Relaxed crystal structures

TiSi2O6 (C2/c), relaxed in r2SCANh:
{"group": "C2/c", "cell": {"a": 9.588, "b": 8.706, "c": 5.303, "beta": 109.95}, "sites": [["Ti", "4e", 0, 0.1083, 0.25], ["Si", "8f", 0.2016, 0.4163, 0.2502], ["O", "8f", 0.1166, 0.0696, 0.6328], ["O", "8f", 0.1397, 0.2421, 0.223], ["O", "8f", 0.1422, 0.4931, 0.958]]}

HfTi8Si15O48 (P1), relaxed in r2SCANh:
{"group": "P1", "cell": {"a": 9.634, "b": 8.761, "c": 10.671, "alpha": 89.55, "beta": 109.96, "gamma": 89.27}, "sites": [["Hf", "1a", 0.196, 0.4073, 0.627], ["Ti", "1a", 0.0022, 0.1108, 0.1289], ["Ti", "1a", 0.9864, 0.0902, 0.622], ["Ti", "1a", -0.0006, 0.8869, 0.3752], ["Ti", "1a", 0.0011, 0.8948, 0.883], ["Ti", "1a", 0.5043, 0.6123, 0.1271], ["Ti", "1a", 0.5039, 0.6093, 0.6239], ["Ti", "1a", 0.4987, 0.39, 0.3745], ["Ti", "1a", 0.5052, 0.3972, 0.8739], ["Si", "1a", 0.202, 0.4222, 0.1261], ["Si", "1a", 0.7973, 0.4104, 0.1228], ["Si", "1a", 0.7983, 0.4101, 0.6239], ["Si", "1a", 0.8038, 0.5731, 0.3738], ["Si", "1a", 0.8043, 0.5786, 0.876], ["Si", "1a", 0.2062, 0.5993, 0.3665], ["Si", "1a", 0.2056, 0.5988, 0.8853], ["Si", "1a", 0.7036, 0.9117, 0.1281], ["Si", "1a", 0.7008, 0.9126, 0.63], ["Si", "1a", 0.3032, 0.9313, 0.1247], ["Si", "1a", 0.2935, 0.9142, 0.6244], ["Si", "1a", 0.2951, 0.0886, 0.376], ["Si", "1a", 0.2889, 0.0921, 0.8668], ["Si", "1a", 0.6936, 0.0741, 0.3741], ["Si", "1a", 0.7002, 0.0783, 0.8787], ["O", "1a", 0.1138, 0.0757, 0.3171], ["O", "1a", 0.1088, 0.0713, 0.815], ["O", "1a", 0.8741, 0.0555, 0.4313], ["O", "1a", 0.8813, 0.0655, 0.9369], ["O", "1a", 0.8835, 0.93, 0.1861], ["O", "1a", 0.8817, 0.9221, 0.6894], ["O", "1a", 0.1209, 0.9406, 0.0715], ["O", "1a", 0.1121, 0.9118, 0.5663], ["O", "1a", 0.6218, 0.5642, 0.3166], ["O", "1a", 0.6231, 0.5719, 0.8212], ["O", "1a", 0.3868, 0.5747, 0.4313], ["O", "1a", 0.386, 0.5723, 0.938], ["O", "1a", 0.3838, 0.4334, 0.1849], ["O", "1a", 0.4103, 0.437, 0.6858], ["O", "1a", 0.6164, 0.4302, 0.0643], ["O", "1a", 0.6185, 0.4315, 0.5615], ["O", "1a", 0.1345, 0.2524, 0.1161], ["O", "1a", 0.1224, 0.2028, 0.5928], ["O", "1a", 0.8533, 0.2347, 0.1367], ["O", "1a", 0.854, 0.2343, 0.6375], ["O", "1a", 0.869, 0.744, 0.3864], ["O", "1a", 0.8727, 0.7485, 0.8942], ["O", "1a", 0.15, 0.7749, 0.3544], ["O", "1a", 0.1553, 0.7754, 0.8818], ["O", "1a", 0.648, 0.7366, 0.1139], ["O", "1a", 0.6468, 0.7388, 0.6162], ["O", "1a", 0.3731, 0.7589, 0.1384], ["O", "1a", 0.3658, 0.7439, 0.638], ["O", "1a", 0.3568, 0.2622, 0.3922], ["O", "1a", 0.3389, 0.2686, 0.8554], ["O", "1a", 0.6313, 0.2484, 0.3586], ["O", "1a", 0.6359, 0.2519, 0.8657], ["O", "1a", 0.134, 0.5109, 0.4593], ["O", "1a", 0.1441, 0.499, 0.9809], ["O", "1a", 0.8578, 0.4816, 0.2686], ["O", "1a", 0.8555, 0.486, 0.7686], ["O", "1a", 0.8605, 0.4956, 0.0199], ["O", "1a", 0.8645, 0.492, 0.5198], ["O", "1a", 0.1454, 0.5265, 0.2216], ["O", "1a", 0.1314, 0.5387, 0.738], ["O", "1a", 0.6393, 0.9893, 0.4836], ["O", "1a", 0.641, 0.9881, 0.9819], ["O", "1a", 0.3578, 1.0044, 0.2715], ["O", "1a", 0.349, 0.9893, 0.7702], ["O", "1a", 0.3533, 0.0322, 0.0198], ["O", "1a", 0.3505, 0.0102, 0.5219], ["O", "1a", 0.6371, -0.005, 0.2303], ["O", "1a", 0.6417, 0.0025, 0.7336]]}

PbTi8Si15O48 (P1), relaxed in r2SCANh:
{"group": "P1", "cell": {"a": 9.628, "b": 8.765, "c": 10.671, "alpha": 89.6, "beta": 109.9, "gamma": 89.44}, "sites": [["Pb", "1a", 0.1781, 0.4173, 0.6155], ["Ti", "1a", 0.0022, 0.1123, 0.1308], ["Ti", "1a", 0.9893, 0.0887, 0.6248], ["Ti", "1a", -0.0003, 0.8876, 0.3754], ["Ti", "1a", 0, 0.8956, 0.8859], ["Ti", "1a", 0.5043, 0.611, 0.1244], ["Ti", "1a", 0.5016, 0.6073, 0.6219], ["Ti", "1a", 0.4981, 0.3889, 0.3709], ["Ti", "1a", 0.5014, 0.3929, 0.8709], ["Si", "1a", 0.2025, 0.423, 0.118], ["Si", "1a", 0.7948, 0.4107, 0.1175], ["Si", "1a", 0.7977, 0.411, 0.62], ["Si", "1a", 0.8022, 0.5745, 0.3695], ["Si", "1a", 0.8026, 0.5782, 0.8713], ["Si", "1a", 0.2042, 0.5983, 0.3572], ["Si", "1a", 0.2074, 0.6026, 0.8815], ["Si", "1a", 0.703, 0.9134, 0.1285], ["Si", "1a", 0.7006, 0.9121, 0.6302], ["Si", "1a", 0.3017, 0.9253, 0.1267], ["Si", "1a", 0.2944, 0.9132, 0.625], ["Si", "1a", 0.2963, 0.0863, 0.377], ["Si", "1a", 0.2923, 0.0865, 0.8707], ["Si", "1a", 0.6956, 0.0753, 0.3756], ["Si", "1a", 0.7006, 0.0797, 0.8791], ["O", "1a", 0.1146, 0.0753, 0.3184], ["O", "1a", 0.111, 0.0695, 0.8172], ["O", "1a", 0.8762, 0.0562, 0.4335], ["O", "1a", 0.882, 0.066, 0.9381], ["O", "1a", 0.8833, 0.931, 0.1869], ["O", "1a", 0.8822, 0.9235, 0.6902], ["O", "1a", 0.1193, 0.9409, 0.0745], ["O", "1a", 0.1125, 0.9137, 0.5671], ["O", "1a", 0.6204, 0.5646, 0.3146], ["O", "1a", 0.6221, 0.5704, 0.8159], ["O", "1a", 0.3834, 0.5707, 0.4288], ["O", "1a", 0.3865, 0.5745, 0.9333], ["O", "1a", 0.3846, 0.4305, 0.1805], ["O", "1a", 0.4062, 0.4369, 0.6852], ["O", "1a", 0.6145, 0.4307, 0.0605], ["O", "1a", 0.6183, 0.4305, 0.5589], ["O", "1a", 0.1331, 0.2553, 0.1174], ["O", "1a", 0.1332, 0.1973, 0.596], ["O", "1a", 0.8522, 0.2355, 0.137], ["O", "1a", 0.8606, 0.2374, 0.6373], ["O", "1a", 0.8683, 0.7453, 0.3867], ["O", "1a", 0.8705, 0.7488, 0.8931], ["O", "1a", 0.1496, 0.7734, 0.3566], ["O", "1a", 0.1565, 0.7761, 0.8917], ["O", "1a", 0.6463, 0.7386, 0.1122], ["O", "1a", 0.6445, 0.739, 0.6132], ["O", "1a", 0.3714, 0.7532, 0.1396], ["O", "1a", 0.3632, 0.742, 0.6345], ["O", "1a", 0.3589, 0.2593, 0.3893], ["O", "1a", 0.3489, 0.2611, 0.8681], ["O", "1a", 0.6343, 0.2497, 0.358], ["O", "1a", 0.6384, 0.2533, 0.8626], ["O", "1a", 0.1171, 0.4962, 0.4299], ["O", "1a", 0.1468, 0.4861, 0.9674], ["O", "1a", 0.8529, 0.4884, 0.2603], ["O", "1a", 0.8566, 0.4901, 0.7632], ["O", "1a", 0.8596, 0.492, 0.0137], ["O", "1a", 0.8648, 0.49, 0.5145], ["O", "1a", 0.1488, 0.5422, 0.2058], ["O", "1a", 0.1267, 0.5746, 0.7254], ["O", "1a", 0.6405, 0.9928, 0.4856], ["O", "1a", 0.641, 0.9922, 0.9834], ["O", "1a", 0.3577, -0.0019, 0.2736], ["O", "1a", 0.3503, 0.9841, 0.7725], ["O", "1a", 0.3541, 0.024, 0.0225], ["O", "1a", 0.352, 0.01, 0.5233], ["O", "1a", 0.6383, 0.9947, 0.2326], ["O", "1a", 0.6426, 0.0001, 0.7354]]}

Ti8SnSi15O48 (P1), relaxed in r2SCANh:
{"group": "P1", "cell": {"a": 9.627, "b": 8.746, "c": 10.676, "alpha": 89.8, "beta": 109.93, "gamma": 89.46}, "sites": [["Sn", "1a", 0.1915, 0.416, 0.6162], ["Ti", "1a", 0.0019, 0.1108, 0.1289], ["Ti", "1a", 0.9904, 0.0934, 0.6244], ["Ti", "1a", -0.0006, 0.8894, 0.3747], ["Ti", "1a", 0.0009, 0.8942, 0.8825], ["Ti", "1a", 0.5034, 0.6108, 0.1252], ["Ti", "1a", 0.5031, 0.6085, 0.6234], ["Ti", "1a", 0.4985, 0.3903, 0.3727], ["Ti", "1a", 0.5027, 0.3934, 0.8735], ["Si", "1a", 0.2025, 0.4213, 0.1222], ["Si", "1a", 0.7962, 0.4118, 0.1199], ["Si", "1a", 0.7983, 0.4123, 0.6218], ["Si", "1a", 0.8022, 0.5758, 0.3715], ["Si", "1a", 0.8018, 0.5799, 0.8732], ["Si", "1a", 0.2043, 0.5992, 0.3621], ["Si", "1a", 0.2052, 0.5953, 0.8807], ["Si", "1a", 0.7028, 0.9138, 0.1273], ["Si", "1a", 0.7011, 0.9142, 0.6291], ["Si", "1a", 0.3015, 0.9253, 0.1258], ["Si", "1a", 0.2945, 0.9138, 0.6241], ["Si", "1a", 0.2959, 0.087, 0.3762], ["Si", "1a", 0.2931, 0.0868, 0.8704], ["Si", "1a", 0.6962, 0.0767, 0.3752], ["Si", "1a", 0.7015, 0.0804, 0.8785], ["O", "1a", 0.1143, 0.0758, 0.3176], ["O", "1a", 0.112, 0.0699, 0.8164], ["O", "1a", 0.8769, 0.0591, 0.4329], ["O", "1a", 0.8827, 0.0663, 0.937], ["O", "1a", 0.8832, 0.931, 0.1857], ["O", "1a", 0.8823, 0.925, 0.6885], ["O", "1a", 0.1194, 0.9382, 0.0715], ["O", "1a", 0.1128, 0.9168, 0.5662], ["O", "1a", 0.6202, 0.5659, 0.3151], ["O", "1a", 0.6209, 0.5716, 0.8173], ["O", "1a", 0.384, 0.5719, 0.4307], ["O", "1a", 0.3855, 0.5719, 0.9347], ["O", "1a", 0.3844, 0.4311, 0.1827], ["O", "1a", 0.4057, 0.4346, 0.6848], ["O", "1a", 0.6154, 0.4304, 0.0628], ["O", "1a", 0.6181, 0.432, 0.5606], ["O", "1a", 0.1353, 0.2514, 0.1166], ["O", "1a", 0.1296, 0.2097, 0.5983], ["O", "1a", 0.8541, 0.2366, 0.1363], ["O", "1a", 0.8574, 0.2372, 0.6374], ["O", "1a", 0.8677, 0.7473, 0.3863], ["O", "1a", 0.869, 0.751, 0.8924], ["O", "1a", 0.1493, 0.775, 0.3547], ["O", "1a", 0.1521, 0.7708, 0.8808], ["O", "1a", 0.6449, 0.739, 0.1119], ["O", "1a", 0.644, 0.7407, 0.6138], ["O", "1a", 0.3693, 0.7525, 0.139], ["O", "1a", 0.362, 0.7416, 0.6353], ["O", "1a", 0.3581, 0.2607, 0.3907], ["O", "1a", 0.3506, 0.2616, 0.8698], ["O", "1a", 0.6338, 0.2509, 0.3589], ["O", "1a", 0.6396, 0.2546, 0.8642], ["O", "1a", 0.122, 0.5075, 0.4454], ["O", "1a", 0.1449, 0.4907, 0.9745], ["O", "1a", 0.855, 0.4869, 0.2642], ["O", "1a", 0.8556, 0.4901, 0.7659], ["O", "1a", 0.8588, 0.4965, 0.0165], ["O", "1a", 0.8627, 0.4937, 0.5164], ["O", "1a", 0.1464, 0.5319, 0.2145], ["O", "1a", 0.1287, 0.5423, 0.7307], ["O", "1a", 0.6405, 0.992, 0.4837], ["O", "1a", 0.6416, 0.9917, 0.9821], ["O", "1a", 0.3573, 0.9999, 0.2722], ["O", "1a", 0.3513, 0.9868, 0.7709], ["O", "1a", 0.3547, 0.0221, 0.0212], ["O", "1a", 0.3521, 0.0098, 0.5221], ["O", "1a", 0.6388, 0.9973, 0.2313], ["O", "1a", 0.6425, 0.0032, 0.7337]]}

Ti8SnSi15O48 (P1), relaxed in r2SCAN:
{"group": "P1", "cell": {"a": 9.658, "b": 7.287, "c": 13.852, "alpha": 90.96, "beta": 104.94, "gamma": 114.01}, "sites": [["Sn", "1a", 0.0931, 0.7992, 0.5164], ["Ti", "1a", 0.7293, 0.4728, 0.3591], ["Ti", "1a", 0.5003, 0.9887, 0.6187], ["Ti", "1a", 0.2438, 0.4842, 0.8685], ["Ti", "1a", 0.9891, 0.9791, 0.1175], ["Ti", "1a", 0.2653, 0.5219, 0.6357], ["Ti", "1a", 0.504, 0.0118, 0.3827], ["Ti", "1a", 0.7552, 0.5138, 0.13], ["Ti", "1a", 0.0116, 0.0187, 0.887], ["Si", "1a", 0.8502, 0.2892, 0.7744], ["Si", "1a", 0.5973, 0.7905, 0.02], ["Si", "1a", 0.3464, 0.2954, 0.2705], ["Si", "1a", 0.9034, 0.2124, 0.4754], ["Si", "1a", 0.1494, 0.7068, 0.2292], ["Si", "1a", 0.4024, 0.2077, 0.9771], ["Si", "1a", 0.6565, 0.711, 0.7301], ["Si", "1a", 0.3216, 0.2356, 0.4811], ["Si", "1a", 0.0568, 0.7075, 0.7385], ["Si", "1a", 0.8053, 0.2044, 0.9798], ["Si", "1a", 0.5509, 0.7057, 0.2249], ["Si", "1a", 0.6986, 0.7962, 0.5208], ["Si", "1a", 0.9349, 0.2879, 0.265], ["Si", "1a", 0.1973, 0.7952, 0.0232], ["Si", "1a", 0.4468, 0.2947, 0.7705], ["O", "1a", 0.2828, 0.7518, 0.5629], ["O", "1a", 0.01, 0.2472, 0.8102], ["O", "1a", 0.7556, 0.7454, 0.0556], ["O", "1a", 0.5004, 0.2399, 0.3043], ["O", "1a", 0.7406, 0.2503, 0.4405], ["O", "1a", 0.99, 0.7501, 0.1921], ["O", "1a", 0.2454, 0.256, 0.9439], ["O", "1a", 0.5024, 0.7644, 0.7002], ["O", "1a", 0.4518, 0.138, 0.5009], ["O", "1a", 0.1995, 0.6324, 0.7524], ["O", "1a", 0.9509, 0.1332, 0.0024], ["O", "1a", 0.6942, 0.6314, 0.247], ["O", "1a", 0.5549, 0.8709, 0.4984], ["O", "1a", 0.7859, 0.3521, 0.2398], ["O", "1a", 0.052, 0.8669, 1.0023], ["O", "1a", 0.3012, 0.366, 0.7486], ["O", "1a", 0.9408, 0.6104, 0.4023], ["O", "1a", 0.713, 0.1362, 0.6776], ["O", "1a", 0.4559, 0.631, 0.9265], ["O", "1a", 0.1983, 0.1281, 0.1842], ["O", "1a", 0.0516, 0.3816, 0.5642], ["O", "1a", 0.289, 0.8615, 0.3258], ["O", "1a", 0.5448, 0.3701, 0.0686], ["O", "1a", 0.803, 0.8679, 0.8223], ["O", "1a", 0.3602, 0.4172, 0.5672], ["O", "1a", 0.0991, 0.8974, 0.8207], ["O", "1a", 0.8376, 0.3961, 0.0572], ["O", "1a", 0.5784, 0.8883, 0.307], ["O", "1a", 0.6693, 0.6098, 0.4403], ["O", "1a", 0.9039, 0.0987, 0.1862], ["O", "1a", 0.1676, 0.6067, 0.9439], ["O", "1a", 0.4158, 0.1096, 0.6886], ["O", "1a", 0.151, 0.0631, 0.4785], ["O", "1a", 0.9023, 0.5167, 0.7478], ["O", "1a", 0.649, 0.0129, 0.9863], ["O", "1a", 0.395, 0.5086, 0.2272], ["O", "1a", 0.8557, 0.9908, 0.5136], ["O", "1a", 0.0922, 0.4801, 0.2586], ["O", "1a", 0.3519, 0.9889, 0.0153], ["O", "1a", 0.6032, 0.4892, 0.7658], ["O", "1a", 0.0152, 0.779, 0.6306], ["O", "1a", 0.7775, 0.2662, 0.8681], ["O", "1a", 0.5299, 0.78, 0.1158], ["O", "1a", 0.3033, 0.3173, 0.3736], ["O", "1a", 0.9585, 0.2175, 0.3747], ["O", "1a", 0.2215, 0.7286, 0.1345], ["O", "1a", 0.4661, 0.2179, 0.8795], ["O", "1a", 0.7159, 0.7227, 0.6305]]}

InTi8Si15O47F (P1), relaxed in r2SCANh:
{"group": "P1", "cell": {"a": 9.628, "b": 8.744, "c": 10.682, "alpha": 89.67, "beta": 110.28, "gamma": 89.55}, "sites": [["In", "1a", 0.1353, 0.4297, 0.591], ["Ti", "1a", 0.0024, 0.1129, 0.1313], ["Ti", "1a", 0.9959, 0.0922, 0.6266], ["Ti", "1a", 0.0005, 0.8882, 0.3763], ["Ti", "1a", -0.002, 0.8942, 0.8858], ["Ti", "1a", 0.5015, 0.6135, 0.1222], ["Ti", "1a", 0.5018, 0.6124, 0.6128], ["Ti", "1a", 0.4977, 0.3889, 0.3661], ["Ti", "1a", 0.4991, 0.3922, 0.874], ["Si", "1a", 0.2012, 0.4246, 0.1106], ["Si", "1a", 0.7946, 0.4109, 0.1151], ["Si", "1a", 0.7964, 0.4089, 0.618], ["Si", "1a", 0.8001, 0.5764, 0.3667], ["Si", "1a", 0.7971, 0.5787, 0.8662], ["Si", "1a", 0.2025, 0.5942, 0.3484], ["Si", "1a", 0.2052, 0.6013, 0.8746], ["Si", "1a", 0.7026, 0.9148, 0.1276], ["Si", "1a", 0.702, 0.9168, 0.6291], ["Si", "1a", 0.3006, 0.9254, 0.1278], ["Si", "1a", 0.2959, 0.9138, 0.6262], ["Si", "1a", 0.2978, 0.0862, 0.3783], ["Si", "1a", 0.2929, 0.0849, 0.8727], ["Si", "1a", 0.6991, 0.0784, 0.3752], ["Si", "1a", 0.6991, 0.0809, 0.8779], ["O", "1a", 0.1159, 0.0747, 0.3192], ["O", "1a", 0.1121, 0.0665, 0.821], ["O", "1a", 0.8796, 0.0593, 0.4329], ["O", "1a", 0.8807, 0.068, 0.9381], ["O", "1a", 0.8834, 0.9309, 0.1868], ["O", "1a", 0.8826, 0.922, 0.6915], ["O", "1a", 0.1183, 0.9425, 0.0758], ["O", "1a", 0.1141, 0.9147, 0.5675], ["O", "1a", 0.6194, 0.5662, 0.3133], ["O", "1a", 0.6151, 0.565, 0.8063], ["O", "1a", 0.3845, 0.5737, 0.4225], ["O", "1a", 0.3868, 0.5764, 0.9321], ["O", "1a", 0.3843, 0.4294, 0.1757], ["F", "1a", 0.388, 0.4354, 0.6764], ["O", "1a", 0.6128, 0.4277, 0.0575], ["O", "1a", 0.617, 0.4321, 0.556], ["O", "1a", 0.1313, 0.2584, 0.1184], ["O", "1a", 0.1357, 0.2053, 0.6114], ["O", "1a", 0.8514, 0.2361, 0.1374], ["O", "1a", 0.8571, 0.236, 0.6375], ["O", "1a", 0.8678, 0.7462, 0.3894], ["O", "1a", 0.862, 0.7506, 0.8911], ["O", "1a", 0.1463, 0.7674, 0.3591], ["O", "1a", 0.1531, 0.7717, 0.898], ["O", "1a", 0.6451, 0.7395, 0.1098], ["O", "1a", 0.6411, 0.743, 0.6066], ["O", "1a", 0.3718, 0.7536, 0.1402], ["O", "1a", 0.3659, 0.7428, 0.6325], ["O", "1a", 0.3633, 0.2578, 0.387], ["O", "1a", 0.355, 0.259, 0.874], ["O", "1a", 0.6378, 0.2532, 0.3553], ["O", "1a", 0.6335, 0.2547, 0.8577], ["O", "1a", 0.1257, 0.4723, 0.4108], ["O", "1a", 0.1472, 0.4765, 0.9569], ["O", "1a", 0.8503, 0.4942, 0.2558], ["O", "1a", 0.855, 0.4957, 0.7584], ["O", "1a", 0.8546, 0.4904, 0.0079], ["O", "1a", 0.867, 0.4856, 0.5113], ["O", "1a", 0.1515, 0.5551, 0.1919], ["O", "1a", 0.1359, 0.584, 0.7195], ["O", "1a", 0.6423, 0.9981, 0.4849], ["O", "1a", 0.6398, 0.9954, 0.983], ["O", "1a", 0.3581, 0.9945, 0.2763], ["O", "1a", 0.3513, 0.9819, 0.7751], ["O", "1a", 0.3551, 0.0235, 0.0251], ["O", "1a", 0.3533, 0.0129, 0.5259], ["O", "1a", 0.6393, 0.9953, 0.2327], ["O", "1a", 0.6411, 0.0002, 0.7342]]}

Ti8NbSi15O47N (P1), relaxed in r2SCAN:
{"group": "P1", "cell": {"a": 9.648, "b": 7.289, "c": 13.842, "alpha": 90.9, "beta": 104.98, "gamma": 113.92}, "sites": [["Nb", "1a", 0.0932, 0.7958, 0.5168], ["Ti", "1a", 0.7256, 0.4686, 0.3583], ["Ti", "1a", 0.4954, 0.9871, 0.6185], ["Ti", "1a", 0.2449, 0.4828, 0.8676], ["Ti", "1a", 0.9893, 0.9788, 0.1169], ["Ti", "1a", 0.2625, 0.5278, 0.6329], ["Ti", "1a", 0.504, 0.0109, 0.3832], ["Ti", "1a", 0.7558, 0.5135, 0.1301], ["Ti", "1a", 0.011, 0.0203, 0.8867], ["Si", "1a", 0.8482, 0.2867, 0.7725], ["Si", "1a", 0.5975, 0.7907, 0.0201], ["Si", "1a", 0.3457, 0.2945, 0.269], ["Si", "1a", 0.9026, 0.2099, 0.4759], ["Si", "1a", 0.1503, 0.7069, 0.2286], ["Si", "1a", 0.4029, 0.2078, 0.9777], ["Si", "1a", 0.6559, 0.7125, 0.7299], ["Si", "1a", 0.3251, 0.2387, 0.481], ["Si", "1a", 0.057, 0.7061, 0.7407], ["Si", "1a", 0.8045, 0.2044, 0.9789], ["Si", "1a", 0.5514, 0.7061, 0.2253], ["Si", "1a", 0.6971, 0.7942, 0.5201], ["Si", "1a", 0.9376, 0.2885, 0.2663], ["Si", "1a", 0.1969, 0.7942, 0.0221], ["Si", "1a", 0.4472, 0.2983, 0.7715], ["N", "1a", 0.2733, 0.7526, 0.557], ["O", "1a", 0.0096, 0.2473, 0.81], ["O", "1a", 0.756, 0.7454, 0.0561], ["O", "1a", 0.5011, 0.241, 0.3034], ["O", "1a", 0.7402, 0.2483, 0.4393], ["O", "1a", 0.9906, 0.7502, 0.1922], ["O", "1a", 0.2455, 0.2557, 0.9443], ["O", "1a", 0.5014, 0.7653, 0.7001], ["O", "1a", 0.4568, 0.1445, 0.5003], ["O", "1a", 0.1999, 0.6331, 0.7528], ["O", "1a", 0.9504, 0.1332, 0.0021], ["O", "1a", 0.6948, 0.6307, 0.2481], ["O", "1a", 0.554, 0.8695, 0.4972], ["O", "1a", 0.7887, 0.3538, 0.2413], ["O", "1a", 0.0516, 0.8666, 0.0017], ["O", "1a", 0.3015, 0.3681, 0.7502], ["O", "1a", 0.9412, 0.6104, 0.4068], ["O", "1a", 0.7127, 0.1336, 0.6761], ["O", "1a", 0.4566, 0.6309, 0.9271], ["O", "1a", 0.1993, 0.128, 0.182], ["O", "1a", 0.0465, 0.376, 0.5664], ["O", "1a", 0.2897, 0.8633, 0.3246], ["O", "1a", 0.5451, 0.3692, 0.07], ["O", "1a", 0.8027, 0.8694, 0.822], ["O", "1a", 0.3578, 0.4162, 0.5659], ["O", "1a", 0.0983, 0.8985, 0.8197], ["O", "1a", 0.8372, 0.3955, 0.0569], ["O", "1a", 0.5795, 0.8887, 0.3072], ["O", "1a", 0.6668, 0.6059, 0.4401], ["O", "1a", 0.9065, 0.0997, 0.1873], ["O", "1a", 0.1671, 0.6069, 0.9424], ["O", "1a", 0.4173, 0.1136, 0.6899], ["O", "1a", 0.1574, 0.0546, 0.4806], ["O", "1a", 0.9008, 0.5154, 0.7464], ["O", "1a", 0.6491, 0.013, 0.9864], ["O", "1a", 0.3952, 0.5094, 0.2275], ["O", "1a", 0.855, 0.9858, 0.5115], ["O", "1a", 0.0939, 0.4813, 0.2595], ["O", "1a", 0.352, 0.9883, 0.0151], ["O", "1a", 0.6038, 0.4919, 0.7664], ["O", "1a", 0.0201, 0.7762, 0.6299], ["O", "1a", 0.7768, 0.266, 0.8671], ["O", "1a", 0.5309, 0.7806, 0.1163], ["O", "1a", 0.2989, 0.311, 0.3713], ["O", "1a", 0.9623, 0.2187, 0.3766], ["O", "1a", 0.2209, 0.7267, 0.1335], ["O", "1a", 0.4684, 0.2208, 0.8807], ["O", "1a", 0.7167, 0.7231, 0.6304]]}

Ti8TaSi15O47N (P1), relaxed in r2SCANh:
{"group": "P1", "cell": {"a": 9.619, "b": 7.269, "c": 13.809, "alpha": 90.94, "beta": 104.99, "gamma": 113.89}, "sites": [["Ta", "1a", 0.0923, 0.7969, 0.517], ["Ti", "1a", 0.725, 0.4678, 0.3579], ["Ti", "1a", 0.4943, 0.9859, 0.6183], ["Ti", "1a", 0.245, 0.4824, 0.867], ["Ti", "1a", 0.9893, 0.9786, 0.1166], ["Ti", "1a", 0.2633, 0.5296, 0.6324], ["Ti", "1a", 0.504, 0.0109, 0.3832], ["Ti", "1a", 0.7559, 0.5137, 0.13], ["Ti", "1a", 0.0111, 0.0208, 0.8867], ["Si", "1a", 0.8477, 0.2862, 0.7721], ["Si", "1a", 0.5972, 0.7905, 0.0198], ["Si", "1a", 0.3453, 0.2942, 0.2688], ["Si", "1a", 0.903, 0.2099, 0.4759], ["Si", "1a", 0.1505, 0.707, 0.2284], ["Si", "1a", 0.4032, 0.2079, 0.9777], ["Si", "1a", 0.6562, 0.7127, 0.7299], ["Si", "1a", 0.3256, 0.2396, 0.4811], ["Si", "1a", 0.057, 0.7062, 0.7409], ["Si", "1a", 0.8044, 0.2046, 0.9787], ["Si", "1a", 0.5512, 0.7062, 0.2253], ["Si", "1a", 0.697, 0.7938, 0.5198], ["Si", "1a", 0.9377, 0.2883, 0.266], ["Si", "1a", 0.1968, 0.7938, 0.0217], ["Si", "1a", 0.4473, 0.2983, 0.7714], ["N", "1a", 0.2737, 0.7525, 0.5571], ["O", "1a", 0.0095, 0.2472, 0.8098], ["O", "1a", 0.756, 0.7452, 0.0561], ["O", "1a", 0.5011, 0.2412, 0.3034], ["O", "1a", 0.7403, 0.2481, 0.4389], ["O", "1a", 0.9906, 0.7503, 0.192], ["O", "1a", 0.2456, 0.2558, 0.9441], ["O", "1a", 0.5016, 0.7654, 0.7001], ["O", "1a", 0.4567, 0.1442, 0.5], ["O", "1a", 0.1998, 0.6331, 0.7526], ["O", "1a", 0.9504, 0.1331, 0.002], ["O", "1a", 0.6945, 0.6303, 0.248], ["O", "1a", 0.5543, 0.8699, 0.4969], ["O", "1a", 0.789, 0.3543, 0.2414], ["O", "1a", 0.0517, 0.8668, 0.0016], ["O", "1a", 0.3016, 0.3684, 0.7502], ["O", "1a", 0.941, 0.6115, 0.4072], ["O", "1a", 0.7123, 0.1328, 0.6758], ["O", "1a", 0.4564, 0.6305, 0.9269], ["O", "1a", 0.1992, 0.1276, 0.1816], ["O", "1a", 0.0465, 0.3762, 0.5663], ["O", "1a", 0.2899, 0.8637, 0.3244], ["O", "1a", 0.5453, 0.3694, 0.0701], ["O", "1a", 0.8031, 0.8698, 0.822], ["O", "1a", 0.3589, 0.4172, 0.566], ["O", "1a", 0.0984, 0.8986, 0.8199], ["O", "1a", 0.8371, 0.3956, 0.0569], ["O", "1a", 0.5796, 0.889, 0.3072], ["O", "1a", 0.6666, 0.6051, 0.4398], ["O", "1a", 0.9065, 0.0996, 0.187], ["O", "1a", 0.167, 0.6068, 0.9418], ["O", "1a", 0.417, 0.1135, 0.6896], ["O", "1a", 0.1581, 0.0557, 0.4814], ["O", "1a", 0.9008, 0.5152, 0.7462], ["O", "1a", 0.6492, 0.0129, 0.9864], ["O", "1a", 0.3953, 0.5095, 0.2278], ["O", "1a", 0.8552, 0.9849, 0.5107], ["O", "1a", 0.0938, 0.4814, 0.2592], ["O", "1a", 0.3518, 0.9883, 0.0148], ["O", "1a", 0.6039, 0.4919, 0.7661], ["O", "1a", 0.0204, 0.7769, 0.6303], ["O", "1a", 0.777, 0.2659, 0.867], ["O", "1a", 0.5308, 0.78, 0.1162], ["O", "1a", 0.2983, 0.3098, 0.3711], ["O", "1a", 0.9624, 0.2189, 0.3764], ["O", "1a", 0.2207, 0.7267, 0.1331], ["O", "1a", 0.4686, 0.2214, 0.8807], ["O", "1a", 0.7169, 0.7237, 0.6303]]}
